Relaxed structures from a DFT study of MeCpH adsorbed on Ru(0001)

They can include metastable forms and reference structures, such as a clean host or a free molecule. Learned potentials proposed many of the starting structures, and made any amorphous part.

A slab (C6H8Ru64), relaxed in rev-vdW-DF2 with the first 32 atoms held:
78
Lattice="10.8425 0 0 -5.4212 9.3898 0 0 0 25" pbc="T T F"
Ru 0 1.565 6
Ru 2.711 1.565 6
Ru 5.421 1.565 6
Ru 8.132 1.565 6
Ru -1.355 3.912 6
Ru 1.355 3.912 6
Ru 4.066 3.912 6
Ru 6.777 3.912 6
Ru -2.711 6.26 6
Ru 0 6.26 6
Ru 2.711 6.26 6
Ru 5.421 6.26 6
Ru -4.066 8.607 6
Ru -1.355 8.607 6
Ru 1.355 8.607 6
Ru 4.066 8.607 6
Ru 1.355 0.783 8.138
Ru 4.066 0.783 8.138
Ru 6.777 0.783 8.138
Ru 9.487 0.783 8.138
Ru 0 3.13 8.138
Ru 2.711 3.13 8.138
Ru 5.421 3.13 8.138
Ru 8.132 3.13 8.138
Ru -1.355 5.477 8.138
Ru 1.355 5.477 8.138
Ru 4.066 5.477 8.138
Ru 6.777 5.477 8.138
Ru -2.711 7.825 8.138
Ru 0 7.825 8.138
Ru 2.711 7.825 8.138
Ru 5.421 7.825 8.138
Ru -2.711 6.259 10.243
Ru 5.433 6.256 10.243
Ru 0.005 1.568 10.272
Ru 2.719 1.565 10.275
Ru 5.426 1.568 10.276
Ru 8.141 1.567 10.278
Ru -1.344 3.91 10.272
Ru 1.362 3.91 10.261
Ru 4.068 3.912 10.272
Ru 6.783 3.912 10.28
Ru 0.002 6.265 10.261
Ru 2.721 6.264 10.257
Ru -4.057 8.593 10.272
Ru -1.354 8.602 10.266
Ru 1.362 8.604 10.275
Ru 4.075 8.604 10.266
Ru 1.362 0.812 12.339
Ru 4.1 0.805 12.32
Ru 6.786 0.788 12.328
Ru 9.457 0.795 12.32
Ru 5.423 3.134 12.33
Ru 8.139 3.132 12.331
Ru -0.006 3.159 12.328
Ru 2.721 3.159 12.326
Ru -1.332 5.472 12.313
Ru 1.358 5.481 12.33
Ru 4.048 5.47 12.315
Ru 6.781 5.482 12.322
Ru 0.027 7.814 12.324
Ru 2.685 7.819 12.325
Ru 5.411 7.851 12.441
Ru -2.694 7.853 12.467
H 1.393 0.936 14.29
C -3.351 7.043 14.483
C 6.014 7.059 14.471
C 5.566 8.427 14.531
C -2.857 8.397 14.582
H 5.427 6.215 14.839
C -4.067 9.298 14.808
H -2.788 6.185 14.858
H 4.21 0.349 15.047
H 4.606 8.685 14.982
H -0.79 8.012 15.125
C -1.592 8.74 15.325
H 1.34 0.271 15.86
H -1.784 8.754 16.416

A slab (C6H8Ru64), relaxed in rev-vdW-DF2 with the first 32 atoms held:
78
Lattice="10.8425 0 0 -5.4212 9.3898 0 0 0 25" pbc="T T F"
Ru 0 1.565 6
Ru 2.711 1.565 6
Ru 5.421 1.565 6
Ru 8.132 1.565 6
Ru -1.355 3.912 6
Ru 1.355 3.912 6
Ru 4.066 3.912 6
Ru 6.777 3.912 6
Ru -2.711 6.26 6
Ru 0 6.26 6
Ru 2.711 6.26 6
Ru 5.421 6.26 6
Ru -4.066 8.607 6
Ru -1.355 8.607 6
Ru 1.355 8.607 6
Ru 4.066 8.607 6
Ru 1.355 0.783 8.138
Ru 4.066 0.783 8.138
Ru 6.777 0.783 8.138
Ru 9.487 0.783 8.138
Ru 0 3.13 8.138
Ru 2.711 3.13 8.138
Ru 5.421 3.13 8.138
Ru 8.132 3.13 8.138
Ru -1.355 5.477 8.138
Ru 1.355 5.477 8.138
Ru 4.066 5.477 8.138
Ru 6.777 5.477 8.138
Ru -2.711 7.825 8.138
Ru 0 7.825 8.138
Ru 2.711 7.825 8.138
Ru 5.421 7.825 8.138
Ru 1.367 3.908 10.244
Ru 4.065 3.912 10.243
Ru 0.002 1.565 10.272
Ru 2.717 1.565 10.28
Ru 5.433 1.563 10.272
Ru 8.138 1.562 10.261
Ru -1.345 3.916 10.257
Ru 6.778 3.918 10.261
Ru 2.719 6.246 10.272
Ru -2.704 6.256 10.276
Ru 0.009 6.256 10.266
Ru 5.422 6.255 10.266
Ru -4.061 8.61 10.276
Ru -1.346 8.609 10.278
Ru 1.361 8.611 10.272
Ru 4.074 8.608 10.275
Ru 1.357 0.786 12.331
Ru 4.073 0.785 12.331
Ru 6.771 0.812 12.328
Ru 9.498 0.812 12.326
Ru -0.018 3.123 12.316
Ru 2.715 3.134 12.321
Ru 5.444 3.124 12.313
Ru 8.134 3.134 12.33
Ru -1.381 5.472 12.325
Ru 6.804 5.467 12.324
Ru -2.701 7.83 12.328
Ru -0.03 7.838 12.32
Ru 5.455 7.847 12.32
Ru 2.718 7.855 12.339
Ru 1.345 5.505 12.441
Ru 4.082 5.504 12.466
H 2.758 7.984 14.288
C 1.939 4.721 14.475
C 3.416 4.697 14.485
C 1.499 6.092 14.529
C 3.918 6.048 14.581
H 1.346 3.882 14.843
C 2.714 6.957 14.805
H 3.974 3.836 14.858
H 0.54 6.357 14.979
H 5.573 7.381 15.038
H 5.983 5.652 15.121
C 5.187 6.385 15.322
H 2.701 7.32 15.857
H 4.997 6.403 16.413

A slab (C6H8Ru64), relaxed in rev-vdW-DF2 with the first 32 atoms held:
78
Lattice="10.8425 0 0 -5.4212 9.3898 0 0 0 25" pbc="T T F"
Ru 0 1.565 6
Ru 2.711 1.565 6
Ru 5.421 1.565 6
Ru 8.132 1.565 6
Ru -1.355 3.912 6
Ru 1.355 3.912 6
Ru 4.066 3.912 6
Ru 6.777 3.912 6
Ru -2.711 6.26 6
Ru 0 6.26 6
Ru 2.711 6.26 6
Ru 5.421 6.26 6
Ru -4.066 8.607 6
Ru -1.355 8.607 6
Ru 1.355 8.607 6
Ru 4.066 8.607 6
Ru 1.355 0.783 8.138
Ru 4.066 0.783 8.138
Ru 6.777 0.783 8.138
Ru 9.487 0.783 8.138
Ru 0 3.13 8.138
Ru 2.711 3.13 8.138
Ru 5.421 3.13 8.138
Ru 8.132 3.13 8.138
Ru -1.355 5.477 8.138
Ru 1.355 5.477 8.138
Ru 4.066 5.477 8.138
Ru 6.777 5.477 8.138
Ru -2.711 7.825 8.138
Ru 0 7.825 8.138
Ru 2.711 7.825 8.138
Ru 5.421 7.825 8.138
Ru 2.715 1.553 10.249
Ru 0.009 1.572 10.274
Ru 5.428 1.565 10.265
Ru 8.141 1.564 10.264
Ru -1.349 3.907 10.251
Ru 1.355 3.91 10.252
Ru 4.072 3.902 10.263
Ru 6.783 3.909 10.276
Ru -2.71 6.257 10.279
Ru -0.001 6.258 10.256
Ru 2.711 6.258 10.266
Ru 5.426 6.253 10.286
Ru -4.06 8.591 10.276
Ru -1.343 8.607 10.278
Ru 1.363 8.6 10.264
Ru 4.072 8.604 10.279
Ru 1.355 0.738 12.318
Ru 4.079 0.776 12.324
Ru 6.78 0.789 12.333
Ru 9.484 0.783 12.331
Ru 5.454 3.116 12.328
Ru 8.126 3.121 12.331
Ru -1.385 5.491 12.329
Ru 4.087 5.482 12.339
Ru 6.786 5.47 12.335
Ru -2.699 7.819 12.335
Ru 5.427 7.828 12.337
Ru -0.014 7.856 12.327
Ru 2.734 7.853 12.325
Ru 0.034 3.1 12.388
Ru 2.717 3.115 12.357
Ru 1.356 5.52 12.386
C 0.847 3.273 14.432
C 0.407 4.665 14.414
C 2.342 3.295 14.464
H 3.712 5.079 14.528
C 1.536 5.564 14.546
H -0.61 4.966 14.701
C 2.731 4.7 14.928
H 0.458 7.419 14.92
H 0.277 2.516 14.981
H 2.824 2.464 14.992
H 2.233 7.57 15.011
C 1.383 6.899 15.229
H 2.872 4.73 16.035
H 1.343 6.766 16.328

A slab (C6H8Ru64), relaxed in rev-vdW-DF2 with the first 32 atoms held:
78
Lattice="10.8425 0 0 -5.4212 9.3898 0 0 0 25" pbc="T T F"
Ru 0 1.565 6
Ru 2.711 1.565 6
Ru 5.421 1.565 6
Ru 8.132 1.565 6
Ru -1.355 3.912 6
Ru 1.355 3.912 6
Ru 4.066 3.912 6
Ru 6.777 3.912 6
Ru -2.711 6.26 6
Ru 0 6.26 6
Ru 2.711 6.26 6
Ru 5.421 6.26 6
Ru -4.066 8.607 6
Ru -1.355 8.607 6
Ru 1.355 8.607 6
Ru 4.066 8.607 6
Ru 1.355 0.783 8.138
Ru 4.066 0.783 8.138
Ru 6.777 0.783 8.138
Ru 9.487 0.783 8.138
Ru 0 3.13 8.138
Ru 2.711 3.13 8.138
Ru 5.421 3.13 8.138
Ru 8.132 3.13 8.138
Ru -1.355 5.477 8.138
Ru 1.355 5.477 8.138
Ru 4.066 5.477 8.138
Ru 6.777 5.477 8.138
Ru -2.711 7.825 8.138
Ru 0 7.825 8.138
Ru 2.711 7.825 8.138
Ru 5.421 7.825 8.138
Ru 0.015 1.565 10.24
Ru 2.718 1.555 10.275
Ru 5.415 1.565 10.269
Ru 8.156 1.562 10.262
Ru -1.346 3.905 10.271
Ru 1.356 3.91 10.273
Ru 4.078 3.903 10.278
Ru 6.78 3.91 10.273
Ru 2.714 6.246 10.253
Ru -2.709 6.259 10.266
Ru 0.008 6.257 10.27
Ru 5.426 6.252 10.269
Ru -4.061 8.604 10.28
Ru -1.351 8.602 10.275
Ru 1.36 8.591 10.25
Ru 4.06 8.615 10.263
Ru 1.366 0.796 12.324
Ru 4.041 0.776 12.334
Ru 6.806 0.784 12.33
Ru -0.003 3.123 12.333
Ru 2.709 3.123 12.332
Ru 5.416 3.138 12.334
Ru 8.138 3.178 12.33
Ru 4.067 5.433 12.32
Ru -1.359 5.482 12.333
Ru 1.349 5.463 12.332
Ru 6.784 5.467 12.331
Ru -2.693 7.822 12.336
Ru -0.023 7.804 12.329
Ru 5.42 7.817 12.344
Ru 9.442 0.827 12.403
Ru 2.702 7.789 12.364
H 7.167 0.577 14.031
C 8.403 0.383 14.192
H 5.332 8.252 14.227
C 3.068 8.263 14.42
C 4.469 7.824 14.844
H 4.558 6.732 14.931
H 1.078 8.037 15.33
C 8.309 0.937 15.593
C 2.142 8.073 15.643
H 4.752 8.268 15.82
H 8.506 1.976 15.857
H 2.344 7.158 16.221
C 2.403 9.363 16.404
H 7.589 0.105 17.462

A slab (C6H8Ru64), relaxed in rev-vdW-DF2 with the first 32 atoms held:
78
Lattice="10.8425 0 0 -5.4212 9.3898 0 0 0 25" pbc="T T F"
Ru 0 1.565 6
Ru 2.711 1.565 6
Ru 5.421 1.565 6
Ru 8.132 1.565 6
Ru -1.355 3.912 6
Ru 1.355 3.912 6
Ru 4.066 3.912 6
Ru 6.777 3.912 6
Ru -2.711 6.26 6
Ru 0 6.26 6
Ru 2.711 6.26 6
Ru 5.421 6.26 6
Ru -4.066 8.607 6
Ru -1.355 8.607 6
Ru 1.355 8.607 6
Ru 4.066 8.607 6
Ru 1.355 0.783 8.138
Ru 4.066 0.783 8.138
Ru 6.777 0.783 8.138
Ru 9.487 0.783 8.138
Ru 0 3.13 8.138
Ru 2.711 3.13 8.138
Ru 5.421 3.13 8.138
Ru 8.132 3.13 8.138
Ru -1.355 5.477 8.138
Ru 1.355 5.477 8.138
Ru 4.066 5.477 8.138
Ru 6.777 5.477 8.138
Ru -2.711 7.825 8.138
Ru 0 7.825 8.138
Ru 2.711 7.825 8.138
Ru 5.421 7.825 8.138
Ru 0.003 1.555 10.275
Ru 2.72 1.566 10.263
Ru 5.42 1.56 10.253
Ru 8.146 1.564 10.278
Ru -1.354 3.909 10.275
Ru 1.366 3.91 10.275
Ru 4.075 3.901 10.264
Ru 6.778 3.903 10.273
Ru -2.704 6.26 10.273
Ru 0.008 6.258 10.265
Ru 2.713 6.261 10.264
Ru 5.427 6.256 10.264
Ru -4.055 8.599 10.273
Ru -1.35 8.601 10.259
Ru 1.357 8.595 10.256
Ru 4.066 8.6 10.273
Ru 1.331 0.797 12.315
Ru 6.796 0.791 12.33
Ru 9.503 0.775 12.33
Ru 0.003 3.124 12.331
Ru 8.139 3.14 12.329
Ru 2.699 3.151 12.325
Ru 5.428 3.152 12.324
Ru -1.354 5.441 12.319
Ru 1.369 5.448 12.324
Ru 4.069 5.475 12.327
Ru 6.772 5.47 12.327
Ru -2.722 7.808 12.335
Ru 2.742 7.811 12.321
Ru 5.416 7.821 12.329
Ru 4.038 0.787 12.438
Ru -0.004 7.79 12.46
H 6.903 0.798 14.293
C 4.638 0.934 14.524
C -1.02 7.962 14.463
C -1.747 9.256 14.452
C 0.398 8.212 14.575
C 5.994 0.318 14.806
H -2.765 9.344 14.837
H -1.481 7.051 14.855
H 4.383 1.895 14.976
H 2.381 7.451 15.039
H 1.092 6.226 15.109
C 1.325 7.282 15.315
H 6.294 0.508 15.861
H 1.238 7.45 16.406
